Relaxed surfaces of Ni3Pt13 (Amm2)

Miller indices refer to the conventional cell with roughly a = 7.7 Å, b = 7.9 Å, c = 7.9 Å. A slab's termination, or an adsorbate's site, needn't be the most stable one. Unless it was free, the lattice is the bulk crystal's, which may come from another functional.

A (213) slab (15 Ni and 65 Pt atoms, net moment 35.4 μB), relaxed in r2SCAN with the first 28 atoms held:
80
Lattice="9.5056 0 0 3.1915 11.8735 0 0 0 24.6247" pbc="T T F"
Pt 1.56 3.427 10.827
Pt 6.355 3.403 10.752
Pt 7.93 9.341 10.784
Pt 3.196 9.402 10.78
Pt 3.955 4.702 11.257
Ni 8.723 4.666 11.287
Ni 5.563 10.604 11.285
Pt 10.36 10.624 11.294
Ni 9.502 0.004 11.809
Pt 6.375 5.909 11.751
Pt 7.943 11.854 11.797
Pt 11.06 5.899 11.85
Pt 2.336 1.25 12.311
Pt 7.169 1.259 12.338
Pt 3.943 7.214 12.292
Pt 8.742 7.172 12.349
Pt 6.364 8.488 12.825
Pt 4.748 2.553 12.857
Pt 9.52 2.614 12.854
Pt 11.075 8.513 12.9
Pt 3.964 9.788 13.33
Ni 2.38 3.816 13.358
Pt 7.178 3.836 13.368
Ni 8.733 9.752 13.361
Pt 6.384 10.994 13.824
Pt 4.76 5.067 13.87
Ni 9.511 5.089 13.882
Pt 11.069 10.985 13.924
Pt 7.035 6.451 7.371
Ni 2.428 6.505 7.569
Pt 7.941 1.726 7.817
Pt 4.679 7.597 7.813
Pt 9.499 7.686 7.759
Ni 3.123 1.846 7.931
Pt 7.103 8.982 8.143
Pt 5.49 3.043 8.225
Pt 10.286 2.951 8.198
Pt 11.882 8.949 8.209
Pt 3.147 4.31 8.598
Pt 7.913 4.268 8.565
Pt 4.724 10.211 8.72
Pt 9.527 10.207 8.671
Pt 10.289 5.478 9.147
Pt 7.078 11.478 9.077
Ni 5.475 5.477 9.172
Ni 11.881 11.461 9.201
Pt 1.5 0.765 9.704
Pt 6.304 0.789 9.656
Pt 7.952 6.723 9.806
Ni 3.176 6.776 9.787
Pt 3.913 2.106 10.23
Pt 8.723 2.099 10.313
Pt 5.536 8.042 10.282
Pt 10.368 8.024 10.294
Pt 0.753 0.429 14.327
Pt 5.536 0.392 14.369
Pt 2.356 6.355 14.354
Pt 7.239 6.351 14.371
Pt 3.156 1.748 14.825
Pt 7.9 1.735 14.929
Pt 4.849 7.682 15.007
Pt 9.635 7.833 15.063
Ni 5.584 2.999 15.447
Pt 0.81 2.995 15.5
Ni 2.445 8.882 15.473
Pt 7.243 8.936 15.531
Pt 3.165 4.198 15.979
Pt 4.795 10.153 15.958
Ni 9.554 10.218 15.954
Pt 7.94 4.161 16.112
Pt 5.592 5.438 16.428
Pt 10.32 5.512 16.421
Pt 11.924 11.322 16.447
Pt 7.21 11.375 16.513
Pt 3.175 6.733 16.813
Pt 7.977 6.689 16.838
Pt 1.621 0.777 16.922
Pt 6.397 0.751 16.91
Ni 8.742 1.929 17.215
Pt 4.085 2.031 17.271

A (113) slab (15 Ni and 65 Pt atoms, net moment 33 μB), relaxed in r2SCAN with the first 32 atoms held:
80
Lattice="9.5056 0 0 3.1499 10.5248 0 0 0 24.8352" pbc="T T F"
Pt 2.327 2.169 10.618
Pt 7.16 2.178 10.644
Pt 3.183 4.781 10.58
Ni 8.695 7.419 10.64
Pt 9.496 10.036 10.632
Pt 7.868 4.847 10.655
Pt 3.986 7.409 10.659
Pt 4.701 10.061 10.708
Pt 4.739 1.441 11.829
Pt 10.257 4.048 11.788
Pt 5.55 4.115 11.809
Ni 6.32 6.702 11.815
Pt 11.074 6.713 11.792
Pt 7.095 9.286 11.808
Ni 11.864 9.333 11.811
Pt 9.511 1.39 11.862
Pt 9.516 8.605 12.919
Ni 2.371 0.718 12.979
Pt 7.169 0.708 12.999
Pt 3.173 3.335 12.971
Pt 7.883 3.36 13.047
Pt 3.987 6.002 12.984
Pt 8.66 5.993 12.958
Pt 4.695 8.671 12.994
Pt 4.751 0.012 14.131
Pt 10.278 2.586 14.147
Pt 2.377 7.939 14.148
Pt 7.083 7.872 14.128
Ni 9.502 0.001 14.154
Ni 5.541 2.633 14.15
Pt 6.337 5.214 14.201
Pt 11.071 5.265 14.168
Pt 3.809 1.778 7.289
Pt 4.612 4.337 7.328
Pt 10.165 6.929 7.26
Pt 10.966 9.571 7.291
Ni 8.634 1.725 7.442
Pt 9.482 4.18 7.378
Pt 5.428 6.866 7.376
Ni 6.195 9.658 7.392
Pt 8.545 8.844 8.149
Pt 3.896 8.903 8.149
Pt 1.46 1.028 8.182
Pt 6.265 0.988 8.195
Pt 7.042 3.587 8.219
Pt 3.027 6.245 8.174
Pt 7.813 6.171 8.196
Ni 2.287 3.588 8.297
Pt 3.912 0.202 9.45
Pt 8.732 0.269 9.512
Pt 4.763 2.881 9.532
Ni 5.554 5.525 9.55
Pt 10.246 5.494 9.527
Pt 11.068 8.152 9.549
Ni 9.496 2.85 9.551
Pt 6.363 8.05 9.563
Pt 3.189 1.897 15.208
Pt 9.472 7.18 15.249
Pt 7.865 1.965 15.292
Pt 3.969 4.535 15.288
Ni 8.711 4.551 15.278
Pt 5.503 9.827 15.275
Pt 10.321 9.816 15.281
Pt 4.716 7.191 15.382
Ni 6.391 3.821 16.503
Ni 2.43 6.426 16.481
Pt 0.877 1.179 16.64
Pt 5.639 1.168 16.603
Pt 1.687 3.784 16.574
Pt 7.192 6.422 16.572
Pt 7.977 9.029 16.686
Pt 3.284 9.081 16.654
Pt 9.622 5.694 17.428
Ni 5.629 8.296 17.438
Pt 3.272 0.475 17.515
Pt 8.016 0.462 17.533
Pt 4.116 3.081 17.537
Pt 8.733 3.182 17.459
Pt 4.868 5.635 17.548
Pt 10.434 8.282 17.505

A (013) slab (15 Ni and 65 Pt atoms, net moment 31.3 μB), relaxed in r2SCAN with the first 32 atoms held:
80
Lattice="7.7584 0 0 0 12.295 0 0 0 25.94" pbc="T T F"
Pt 1.897 0.609 10.793
Pt 5.861 0.609 10.793
Pt 1.905 6.728 10.811
Pt 5.854 6.728 10.811
Ni 0 4.916 11.421
Pt 3.879 4.893 11.352
Pt 3.879 11.042 11.407
Pt 0 11.014 11.47
Pt 1.905 3.1 12.017
Pt 5.854 3.1 12.017
Ni 1.937 9.217 12.029
Ni 5.821 9.217 12.029
Pt 3.879 7.382 12.624
Pt 0 1.247 12.713
Pt 3.879 1.23 12.662
Pt 0 7.442 12.657
Pt 1.897 5.523 13.246
Pt 5.861 5.523 13.246
Pt 1.905 11.642 13.264
Pt 5.854 11.642 13.264
Pt 3.879 9.807 13.806
Pt 0 3.633 13.923
Pt 3.879 3.661 13.86
Ni 0 9.83 13.874
Ni 1.937 1.836 14.482
Ni 5.821 1.836 14.482
Pt 1.905 8.014 14.47
Pt 5.854 8.014 14.47
Pt 3.879 0.001 15.077
Pt 0 0.061 15.111
Pt 3.879 6.144 15.115
Pt 0 6.161 15.166
Pt 1.943 5.463 7.36
Pt 5.815 5.463 7.36
Ni 1.856 11.739 7.469
Ni 5.903 11.739 7.469
Pt 3.879 9.901 7.818
Pt 0 9.984 7.84
Pt 0 3.747 7.886
Pt 3.879 3.725 7.852
Pt 1.926 8.07 8.244
Pt 5.832 8.07 8.244
Pt 1.901 1.915 8.328
Pt 5.858 1.915 8.328
Pt 3.879 0.121 8.787
Pt 3.879 6.255 8.938
Ni 0 0.096 8.952
Pt 0 6.227 8.968
Pt 1.925 10.471 9.598
Pt 5.834 10.471 9.598
Ni 1.902 4.317 9.654
Ni 5.856 4.317 9.654
Pt 0 2.459 10.201
Pt 3.879 2.45 10.2
Pt 3.879 8.601 10.241
Pt 0 8.606 10.266
Pt 1.907 4.313 15.721
Pt 5.851 4.313 15.721
Pt 1.901 10.462 15.688
Pt 5.858 10.462 15.688
Pt 3.879 2.437 16.203
Ni 0 2.426 16.276
Pt 0 8.58 16.328
Pt 3.879 8.601 16.251
Pt 1.929 0.538 16.957
Pt 5.83 0.538 16.957
Ni 1.937 6.687 16.958
Ni 5.821 6.687 16.958
Pt 3.879 4.814 17.581
Pt 0 4.896 17.61
Pt 0 10.979 17.665
Pt 3.879 10.979 17.657
Pt 1.899 3.048 18.104
Pt 5.86 3.048 18.104
Pt 1.924 9.078 18.095
Pt 5.835 9.078 18.095
Ni 0 7.291 18.429
Pt 3.879 7.256 18.518
Pt 0 1.299 18.567
Pt 3.879 1.272 18.608

A (131) slab (15 Ni and 65 Pt atoms, net moment 33.4 μB), relaxed in r2SCAN with the first 32 atoms held:
80
Lattice="9.5056 0 0 -3.168 10.5029 0 0 0 24.8317" pbc="T T F"
Pt -0.019 5.676 10.647
Pt 4.801 5.773 10.622
Pt 4.01 8.345 10.647
Pt 1.622 0.546 10.69
Pt 6.333 0.468 10.677
Ni 0.802 3.107 10.668
Pt 5.51 3.119 10.686
Pt -0.823 8.372 10.651
Ni 3.965 1.198 11.839
Ni 3.177 3.828 11.841
Pt 7.928 3.813 11.82
Pt 2.413 6.419 11.849
Pt 7.119 6.469 11.798
Pt 1.599 9.092 11.845
Pt 8.733 1.174 11.879
Pt 6.333 9.098 11.906
Pt 6.313 1.855 12.991
Pt 1.628 1.952 12.966
Pt 0.837 4.524 12.991
Pt 5.51 4.551 12.995
Pt -0.009 7.15 13.021
Pt 4.787 7.228 13.034
Pt -0.831 9.801 13.03
Ni 3.966 9.789 13.012
Pt 3.946 2.648 14.142
Ni 0.003 0.007 14.185
Pt -0.76 2.598 14.193
Pt -1.575 5.271 14.189
Ni -2.377 7.88 14.183
Pt 2.392 7.856 14.223
Pt 1.586 10.495 14.164
Pt 3.159 5.277 14.251
Pt 7.835 0.933 7.318
Pt 2.272 3.599 7.293
Pt 1.548 6.219 7.276
Ni 3.041 1.085 7.417
Pt 7.026 3.644 7.39
Ni 0.759 8.696 7.405
Pt 5.47 8.721 7.389
Pt 6.23 6.21 7.492
Pt 5.411 1.645 8.105
Pt 0.724 1.661 8.217
Pt -0.089 4.312 8.242
Pt 4.631 4.28 8.214
Pt -0.872 6.944 8.237
Pt 3.072 9.509 8.188
Pt -1.586 9.557 8.2
Ni 3.877 6.894 8.325
Pt 1.602 7.646 9.508
Pt 5.596 10.247 9.548
Pt 0.791 10.292 9.463
Pt 3.171 2.397 9.581
Pt 7.943 2.414 9.56
Pt 2.397 4.989 9.6
Ni 7.12 5.017 9.582
Ni 6.368 7.661 9.56
Pt 4.83 8.662 15.244
Pt 2.335 0.726 15.311
Pt 7.159 0.703 15.31
Pt 6.327 3.316 15.347
Pt 1.586 3.367 15.323
Ni 0.805 5.966 15.319
Pt 5.522 5.988 15.323
Pt -0.039 8.562 15.285
Ni 4.054 4.07 16.537
Ni 3.288 6.743 16.538
Pt -0.706 4.086 16.643
Pt -1.503 6.679 16.578
Pt -2.301 9.323 16.6
Pt 0.064 1.485 16.68
Pt 4.904 1.473 16.738
Pt 2.516 9.315 16.707
Pt 2.532 2.23 17.547
Ni 7.221 2.229 17.469
Pt 1.807 4.882 17.462
Pt 0.952 7.356 17.46
Pt 0.113 10.032 17.537
Pt 6.361 4.79 17.567
Pt 5.574 7.396 17.592
Pt 4.864 10.035 17.574

A (100) slab (6 Ni and 26 Pt atoms, net moment 12.9 μB), relaxed in r2SCAN with the first 16 atoms held:
32
Lattice="5.4922 0 0 0.0157 5.4922 0 0 0 27.7949" pbc="T T F"
Pt 2.818 0.016 10.989
Pt 2.808 2.692 10.989
Pt 5.483 2.675 10.989
Ni 0.021 5.486 10.989
Pt 1.354 1.349 12.894
Ni 4.125 1.371 12.927
Pt 1.38 4.124 12.886
Pt 4.155 4.142 12.894
Pt 2.749 0.02 14.868
Pt 5.447 0.046 14.868
Pt 2.77 2.73 14.868
Pt 5.48 2.743 14.868
Pt 1.354 1.349 16.843
Ni 4.125 1.371 16.81
Pt 4.155 4.142 16.843
Pt 1.38 4.124 16.851
Pt 2.768 2.732 7.15
Pt 2.764 0.038 7.188
Pt 5.451 0.041 7.206
Pt 5.462 2.728 7.188
Pt 1.37 1.35 9.103
Ni 4.141 1.355 9.075
Pt 1.385 4.119 9.055
Pt 4.154 4.126 9.103
Pt 2.805 0.013 18.75
Pt 5.487 2.687 18.75
Ni 0.039 5.469 18.702
Pt 2.79 2.71 18.786
Ni 4.184 1.312 20.436
Pt 1.324 1.284 20.601
Pt 4.22 4.172 20.601
Pt 1.401 4.103 20.671

A (311) slab (15 Ni and 65 Pt atoms, net moment 32.1 μB), relaxed in r2SCAN with the first 32 atoms held:
80
Lattice="5.4922 0 0 -0.0471 18.2118 0 0 0 27.086" pbc="T T F"
Pt 4.113 4.54 11.748
Pt 1.337 4.559 11.747
Pt 2.674 0.015 11.781
Pt -0.004 9.103 11.789
Pt 2.706 9.091 11.795
Ni 1.336 13.658 11.791
Pt 4.107 13.652 11.83
Ni 5.439 18.207 11.791
Pt 4.138 2.032 12.937
Pt 2.728 6.639 12.95
Pt 0.03 6.663 12.939
Ni 1.367 2.066 12.957
Pt 1.322 11.21 12.98
Pt 4.097 11.197 12.994
Pt -0.023 15.663 12.989
Pt 2.653 15.678 12.981
Pt 0.012 4.135 14.129
Pt 2.722 4.122 14.135
Ni 1.352 8.689 14.131
Ni 5.455 13.238 14.13
Pt 2.643 13.258 14.121
Pt 1.306 17.802 14.087
Pt 4.081 17.782 14.087
Pt 4.123 8.683 14.17
Pt 0.045 1.694 15.278
Pt 2.743 1.67 15.289
Pt 1.337 6.241 15.32
Pt 4.113 6.228 15.334
Pt -0.007 10.694 15.328
Pt 2.668 10.709 15.321
Ni 1.336 15.309 15.297
Pt 4.107 15.275 15.276
Pt 4.149 0.709 7.107
Pt 1.396 0.694 7.213
Pt 4.191 5.215 7.412
Ni 1.347 5.196 7.452
Pt 2.759 2.941 7.627
Pt 0.044 2.939 7.682
Pt 0.046 7.331 8.336
Pt 2.735 7.361 8.3
Pt -0.018 16.793 8.321
Pt 2.684 16.785 8.307
Pt 1.369 9.431 9.401
Pt 4.118 9.468 9.354
Pt 2.665 4.916 9.512
Pt 0.013 14.065 9.543
Pt 2.688 14.062 9.494
Ni 1.34 0.463 9.643
Pt 4.098 0.457 9.637
Ni 0.004 4.936 9.552
Pt 5.482 2.481 10.543
Pt -0.007 11.577 10.496
Pt 2.733 11.58 10.475
Pt 2.67 2.465 10.591
Ni 1.367 7.039 10.623
Pt 4.118 7.009 10.643
Pt 1.314 16.148 10.639
Pt 4.081 16.113 10.597
Ni 5.457 8.224 16.438
Pt 2.663 8.268 16.425
Ni 1.38 3.685 16.455
Pt 4.136 3.697 16.467
Pt 1.331 12.709 16.552
Pt 4.101 12.715 16.635
Pt -0.033 17.377 16.593
Pt 2.703 17.367 16.638
Pt 0.016 14.84 17.444
Ni 1.273 10.203 17.459
Pt 2.686 14.84 17.451
Pt 0.027 5.697 17.623
Pt 2.72 5.745 17.636
Pt 4.149 10.176 17.595
Pt 4.13 1.243 17.716
Pt 1.353 1.286 17.673
Ni 0.014 3.241 18.724
Pt 1.316 7.847 18.692
Pt 2.7 3.256 18.796
Pt 4.124 7.82 18.76
Ni 1.288 5.195 19.69
Pt 4.2 5.205 19.833

A (110) slab (12 Ni and 52 Pt atoms, net moment 27.9 μB), relaxed in r2SCAN:
64
Lattice="7.756 0 0 0 10.986 0 0 0 25.2663" pbc="T T F"
Pt 5.816 6.84 7.289
Pt 5.834 9.621 7.33
Pt 5.729 4.021 7.445
Ni 5.795 1.374 7.463
Pt 7.726 2.691 8.501
Pt 3.861 5.524 8.506
Pt 7.741 5.458 8.501
Pt 0.065 8.28 8.528
Pt 3.805 8.273 8.464
Pt 3.868 10.959 8.519
Ni 3.875 2.719 8.584
Pt 0.052 10.957 8.601
Pt 1.965 1.377 9.733
Pt 1.966 4.09 9.68
Pt 1.928 6.869 9.762
Ni 1.94 9.614 9.79
Pt 5.809 1.379 9.937
Ni 5.843 4.122 9.978
Pt 5.827 6.866 10.012
Pt 5.825 9.622 10.016
Pt 3.884 2.773 11.192
Pt 3.775 0.04 11.267
Ni 7.75 0.027 11.269
Pt 0.058 2.683 11.268
Pt 0.014 5.464 11.269
Pt 3.886 5.499 11.272
Pt 0.018 8.27 11.278
Pt 3.825 8.26 11.302
Pt 1.867 9.705 12.543
Pt 5.814 1.343 12.647
Ni 1.925 1.367 12.604
Pt 1.953 4.074 12.627
Pt 5.831 4.158 12.639
Pt 1.936 6.89 12.619
Ni 5.803 6.866 12.662
Pt 5.745 9.513 12.723
Pt 0.008 2.734 13.994
Pt 3.892 2.768 13.997
Pt 3.936 5.55 13.998
Ni 3.872 8.206 13.997
Pt 7.653 8.192 14
Pt 3.896 10.948 13.988
Pt 7.703 10.959 13.965
Pt 0.006 5.459 14.074
Pt 1.949 1.367 15.254
Ni 1.965 4.11 15.288
Pt 1.931 6.854 15.329
Pt 1.947 9.597 15.251
Pt 5.806 1.363 15.504
Pt 5.843 6.855 15.533
Ni 5.818 9.605 15.476
Pt 5.844 4.143 15.586
Ni 7.753 5.513 16.682
Pt 3.93 8.261 16.666
Pt 7.746 8.259 16.747
Pt 3.943 10.938 16.738
Pt 7.739 2.709 16.761
Pt 3.863 2.775 16.765
Pt 3.848 5.541 16.765
Pt 7.683 10.946 16.803
Pt 1.851 4.212 17.822
Ni 1.917 6.859 17.803
Pt 1.956 9.597 17.936
Pt 1.938 1.393 17.977

A (213) slab (15 Ni and 65 Pt atoms, net moment 35.9 μB), relaxed in r2SCAN with the first 28 atoms held:
80
Lattice="9.5056 0 0 3.1915 11.8735 0 0 0 24.5851" pbc="T T F"
Pt 6.364 8.488 10.722
Pt 4.748 2.553 10.754
Pt 9.52 2.614 10.75
Pt 11.075 8.513 10.797
Pt 3.964 9.788 11.227
Ni 2.38 3.816 11.255
Pt 7.178 3.836 11.264
Ni 8.733 9.752 11.257
Pt 6.384 10.994 11.721
Pt 4.76 5.067 11.767
Ni 9.511 5.089 11.779
Pt 11.069 10.985 11.82
Pt 0.76 0.427 12.262
Pt 5.559 0.384 12.319
Pt 2.345 6.336 12.281
Pt 7.178 6.345 12.307
Pt 3.182 1.701 12.795
Pt 4.757 7.639 12.827
Pt 9.529 7.7 12.824
Pt 7.892 1.725 12.87
Ni 5.55 2.964 13.33
Pt 10.287 3 13.3
Pt 7.187 8.922 13.338
Ni 11.895 8.902 13.328
Pt 3.201 4.207 13.794
Pt 4.769 10.152 13.84
Pt 7.887 4.197 13.894
Ni 9.52 10.175 13.852
Pt 10.169 5.585 7.375
Ni 11.904 11.626 7.571
Pt 1.464 0.821 7.827
Pt 6.333 0.935 7.769
Pt 7.909 6.887 7.763
Ni 3.059 6.93 7.876
Pt 10.283 8.129 8.117
Pt 3.901 2.121 8.153
Pt 8.685 2.222 8.166
Pt 5.479 8.149 8.2
Pt 1.577 3.407 8.571
Pt 6.338 3.435 8.646
Pt 3.15 9.437 8.582
Pt 7.861 9.383 8.617
Pt 3.911 4.693 9.036
Ni 5.508 10.604 9.123
Pt 10.238 10.572 9.13
Ni 8.664 4.657 9.231
Pt 6.3 5.896 9.618
Pt 7.86 11.803 9.632
Pt 11.016 5.807 9.831
Ni 12.675 11.866 9.767
Pt 2.346 1.261 10.246
Pt 3.914 7.196 10.176
Pt 7.161 1.234 10.263
Pt 8.732 7.193 10.308
Pt 10.291 5.531 14.327
Pt 11.876 11.445 14.319
Pt 5.543 5.491 14.356
Pt 7.185 11.433 14.352
Pt 6.329 0.97 14.835
Pt 3.228 6.847 14.939
Pt 7.909 6.818 14.9
Pt 1.637 0.904 14.976
Ni 8.795 2.132 15.401
Ni 5.563 8.038 15.444
Pt 10.346 8.102 15.443
Pt 3.999 2.159 15.539
Pt 1.599 3.366 15.943
Ni 6.331 3.363 15.928
Pt 3.197 9.301 15.886
Pt 7.949 9.248 16.073
Pt 5.605 10.523 16.395
Pt 10.327 10.56 16.436
Pt 8.712 4.494 16.46
Pt 4.009 4.665 16.453
Pt 6.389 5.775 16.85
Pt 3.204 11.807 16.823
Pt 1.573 5.836 16.865
Pt 8 11.801 16.851
Pt 7.237 1.287 17.228
Ni 8.745 6.999 17.173
